Relaxed surfaces of RhPtGe2 (P21/m)

Miller indices refer to the conventional cell with roughly a = 5.6 Å, b = 3.6 Å, c = 6.3 Å, beta = 89.6°. A slab's termination, or an adsorbate's site, needn't be the most stable one. Unless it was free, the lattice is the bulk crystal's, which may come from another functional.

A (011) slab (12 Ge, 6 Pt and 6 Rh atoms), relaxed in RPBE:
24
Lattice="5.6207 0 0 0.0446 7.3484 0 0 0 22.8555" pbc="T T F"
Ge 4.646 4.599 7.333
Ge 3.838 0.915 7.377
Rh 5.584 2.456 8.21
Pt 2.77 6.113 8.23
Pt 2.817 3.041 8.345
Rh 5.552 6.712 8.379
Ge 1.645 0.916 9.174
Ge 1.025 4.574 9.252
Ge 4.546 2.797 10.398
Ge 4.055 6.387 10.376
Rh 0.007 0.683 11.253
Pt 2.831 1.107 11.444
Pt 2.834 4.388 11.412
Rh 0.038 4.812 11.603
Ge 1.119 2.699 12.458
Ge 1.655 6.457 12.479
Ge 4.64 0.921 13.604
Ge 4.021 4.579 13.682
Pt 2.848 2.455 14.51
Rh 0.158 6.132 14.476
Rh 0.082 3.039 14.646
Pt 2.94 6.731 14.626
Ge 1.019 0.896 15.523
Ge 1.827 4.58 15.479

A (011) slab with H added as an adsorbate (24 Ge, 1 H, 12 Pt and 12 Rh atoms), relaxed in RPBE with the first 24 atoms held:
49
Lattice="-5.5762 7.3484 0 -5.6653 -7.3484 0 0 0 22.8555" pbc="T T F"
Ge -6.64 -2.749 6.083
Ge -7.403 0.915 6.127
Ge -1.783 0.915 6.127
Ge -6.596 4.599 6.083
Rh -5.702 -4.892 6.96
Pt -8.516 -1.235 6.98
Pt -2.895 -1.235 6.98
Rh -5.658 2.456 6.96
Rh -5.734 -0.637 7.129
Pt -8.425 3.041 7.095
Pt -2.804 3.041 7.095
Rh -5.69 6.712 7.129
Ge -9.597 0.916 7.924
Ge -3.976 0.916 7.924
Ge -4.64 -2.774 8.002
Ge -4.596 4.574 8.002
Ge -6.74 -4.552 9.148
Ge -7.231 -0.961 9.126
Ge -1.61 -0.961 9.126
Ge -6.696 2.797 9.148
Rh -5.658 -6.665 10.003
Rh -5.614 0.683 10.003
Pt -8.452 -2.96 10.162
Pt -2.831 -2.96 10.162
Pt -8.41 1.098 10.197
Pt -2.791 1.104 10.198
Rh -5.634 -2.543 10.339
Rh -5.586 4.805 10.362
Ge -4.542 -4.647 11.204
Ge -9.637 -0.897 11.225
Ge -4.026 -0.896 11.226
Ge -4.5 2.7 11.208
Ge -7.255 -2.748 12.45
Ge -6.592 0.923 12.354
Ge -0.963 0.94 12.358
Ge -7.249 4.588 12.457
Pt -8.395 2.45 13.221
Rh -5.467 6.14 13.223
Rh -5.489 -1.208 13.256
Pt -2.721 -0.595 13.339
Pt -2.764 2.475 13.252
Rh -5.574 -4.289 13.391
Pt -8.348 -0.603 13.363
Rh -5.537 3.053 13.394
Ge -4.585 0.899 14.236
Ge -3.796 4.598 14.222
Ge -3.828 -2.767 14.317
Ge -10.215 0.922 14.258
H -3.357 -2.749 15.809

A (011) slab with H added as an adsorbate (24 Ge, 1 H, 12 Pt and 12 Rh atoms), relaxed in RPBE with the first 24 atoms held:
49
Lattice="-5.5762 7.3484 0 -5.6653 -7.3484 0 0 0 22.8555" pbc="T T F"
Ge -6.64 -2.749 6.083
Ge -7.403 0.915 6.127
Ge -1.783 0.915 6.127
Ge -6.596 4.599 6.083
Rh -5.702 -4.892 6.96
Pt -8.516 -1.235 6.98
Pt -2.895 -1.235 6.98
Rh -5.658 2.456 6.96
Rh -5.734 -0.637 7.129
Pt -8.425 3.041 7.095
Pt -2.804 3.041 7.095
Rh -5.69 6.712 7.129
Ge -9.597 0.916 7.924
Ge -3.976 0.916 7.924
Ge -4.64 -2.774 8.002
Ge -4.596 4.574 8.002
Ge -6.74 -4.552 9.148
Ge -7.231 -0.961 9.126
Ge -1.61 -0.961 9.126
Ge -6.696 2.797 9.148
Rh -5.658 -6.665 10.003
Rh -5.614 0.683 10.003
Pt -8.452 -2.96 10.162
Pt -2.831 -2.96 10.162
Pt -8.411 1.114 10.208
Pt -2.794 1.119 10.199
Rh -5.629 -2.523 10.377
Rh -5.579 4.824 10.351
Ge -4.548 -4.646 11.212
Ge -9.615 -0.885 11.242
Ge -4.01 -0.884 11.226
Ge -4.502 2.711 11.21
Ge -0.998 0.929 12.341
Ge -6.625 0.951 12.32
Ge -7.266 -2.777 12.408
Ge -7.227 4.595 12.428
Rh -5.457 6.146 13.209
Rh -5.568 -1.178 13.33
Pt -8.398 2.479 13.278
Pt -2.773 2.476 13.266
Rh -5.588 -4.307 13.403
Pt -2.751 -0.608 13.372
Rh -5.555 3.036 13.405
Pt -8.349 -0.645 13.514
Ge -3.859 -2.754 14.244
Ge -10.231 0.909 14.279
Ge -4.576 0.933 14.298
Ge -3.839 4.569 14.262
H -6.894 -0.788 14.487

A (011) slab with S added as an adsorbate (24 Ge, 12 Pt, 12 Rh and 1 S atoms), relaxed in RPBE with the first 24 atoms held:
49
Lattice="-5.5762 7.3484 0 -5.6653 -7.3484 0 0 0 22.8555" pbc="T T F"
Ge -6.64 -2.749 6.083
Ge -7.403 0.915 6.127
Ge -1.783 0.915 6.127
Ge -6.596 4.599 6.083
Rh -5.702 -4.892 6.96
Pt -8.516 -1.235 6.98
Pt -2.895 -1.235 6.98
Rh -5.658 2.456 6.96
Rh -5.734 -0.637 7.129
Pt -8.425 3.041 7.095
Pt -2.804 3.041 7.095
Rh -5.69 6.712 7.129
Ge -9.597 0.916 7.924
Ge -3.976 0.916 7.924
Ge -4.64 -2.774 8.002
Ge -4.596 4.574 8.002
Ge -6.74 -4.552 9.148
Ge -7.231 -0.961 9.126
Ge -1.61 -0.961 9.126
Ge -6.696 2.797 9.148
Rh -5.658 -6.665 10.003
Rh -5.614 0.683 10.003
Pt -8.452 -2.96 10.162
Pt -2.831 -2.96 10.162
Pt -8.407 1.114 10.206
Pt -2.789 1.102 10.205
Rh -5.626 -2.523 10.334
Rh -5.576 4.813 10.355
Ge -9.627 -0.876 11.228
Ge -4.494 2.695 11.224
Ge -4.544 -4.642 11.278
Ge -4.006 -0.901 11.282
Ge -7.235 -2.78 12.384
Ge -6.608 0.914 12.357
Ge -0.975 0.955 12.355
Ge -7.226 4.588 12.41
Rh -5.454 6.153 13.22
Rh -5.521 -1.214 13.32
Pt -8.368 2.507 13.319
Pt -2.758 2.489 13.275
Pt -8.336 -0.652 13.385
Pt -2.7 -0.653 13.414
Rh -5.538 3.03 13.414
Rh -5.568 -4.304 13.507
Ge -10.17 0.921 14.219
Ge -4.536 0.885 14.232
Ge -3.802 4.584 14.222
Ge -3.414 -2.765 14.761
S -5.681 -2.665 15.25

A (011) slab with S added as an adsorbate (24 Ge, 12 Pt, 12 Rh and 1 S atoms), relaxed in RPBE with the first 24 atoms held:
49
Lattice="-5.5762 7.3484 0 -5.6653 -7.3484 0 0 0 22.8555" pbc="T T F"
Ge -6.64 -2.749 6.083
Ge -7.403 0.915 6.127
Ge -1.783 0.915 6.127
Ge -6.596 4.599 6.083
Rh -5.702 -4.892 6.96
Pt -8.516 -1.235 6.98
Pt -2.895 -1.235 6.98
Rh -5.658 2.456 6.96
Rh -5.734 -0.637 7.129
Pt -8.425 3.041 7.095
Pt -2.804 3.041 7.095
Rh -5.69 6.712 7.129
Ge -9.597 0.916 7.924
Ge -3.976 0.916 7.924
Ge -4.64 -2.774 8.002
Ge -4.596 4.574 8.002
Ge -6.74 -4.552 9.148
Ge -7.231 -0.961 9.126
Ge -1.61 -0.961 9.126
Ge -6.696 2.797 9.148
Rh -5.658 -6.665 10.003
Rh -5.614 0.683 10.003
Pt -8.452 -2.96 10.162
Pt -2.831 -2.96 10.162
Pt -8.419 1.112 10.204
Pt -2.794 1.118 10.214
Rh -5.633 -2.53 10.359
Rh -5.569 4.829 10.368
Ge -4.567 -4.654 11.223
Ge -3.967 -0.899 11.214
Ge -4.494 2.719 11.206
Ge -9.594 -0.881 11.322
Ge -6.672 0.963 12.262
Ge -7.314 -2.841 12.395
Ge -1.032 0.922 12.358
Ge -7.258 4.642 12.441
Rh -5.602 -1.264 13.092
Pt -8.424 2.508 13.227
Pt -2.802 2.489 13.338
Rh -5.475 6.144 13.251
Rh -5.598 -4.325 13.425
Pt -2.81 -0.588 13.438
Rh -5.582 3.044 13.365
Pt -8.324 -0.578 13.603
Ge -3.868 -2.753 14.298
Ge -10.265 0.901 14.321
Ge -4.727 0.891 14.282
Ge -3.866 4.579 14.288
S -6.47 -0.477 15.23

A (011) slab (24 Ge, 12 Pt and 12 Rh atoms), relaxed in RPBE with the first 24 atoms held:
48
Lattice="-5.5762 7.3484 0 -5.6653 -7.3484 0 0 0 22.8555" pbc="T T F"
Ge -6.64 -2.749 6.083
Ge -7.403 0.915 6.127
Ge -1.783 0.915 6.127
Ge -6.596 4.599 6.083
Rh -5.702 -4.892 6.96
Pt -8.516 -1.235 6.98
Pt -2.895 -1.235 6.98
Rh -5.658 2.456 6.96
Rh -5.734 -0.637 7.129
Pt -8.425 3.041 7.095
Pt -2.804 3.041 7.095
Rh -5.69 6.712 7.129
Ge -9.597 0.916 7.924
Ge -3.976 0.916 7.924
Ge -4.64 -2.774 8.002
Ge -4.596 4.574 8.002
Ge -6.74 -4.552 9.148
Ge -7.231 -0.961 9.126
Ge -1.61 -0.961 9.126
Ge -6.696 2.797 9.148
Rh -5.658 -6.665 10.003
Rh -5.614 0.683 10.003
Pt -8.452 -2.96 10.162
Pt -2.831 -2.96 10.162
Pt -8.411 1.109 10.194
Pt -2.791 1.108 10.196
Rh -5.629 -2.534 10.355
Rh -5.584 4.815 10.355
Ge -4.547 -4.648 11.208
Ge -9.634 -0.89 11.229
Ge -4.014 -0.89 11.23
Ge -4.503 2.701 11.208
Ge -7.268 -2.763 12.433
Ge -6.601 0.926 12.352
Ge -0.98 0.927 12.353
Ge -7.223 4.586 12.432
Rh -5.509 -1.211 13.229
Rh -5.465 6.137 13.228
Pt -8.392 2.459 13.262
Pt -2.77 2.46 13.263
Rh -5.584 -4.303 13.397
Pt -8.348 -0.61 13.375
Pt -2.728 -0.609 13.375
Rh -5.54 3.045 13.397
Ge -3.84 -2.763 14.227
Ge -3.798 4.586 14.229
Ge -10.221 0.903 14.268
Ge -4.601 0.902 14.269
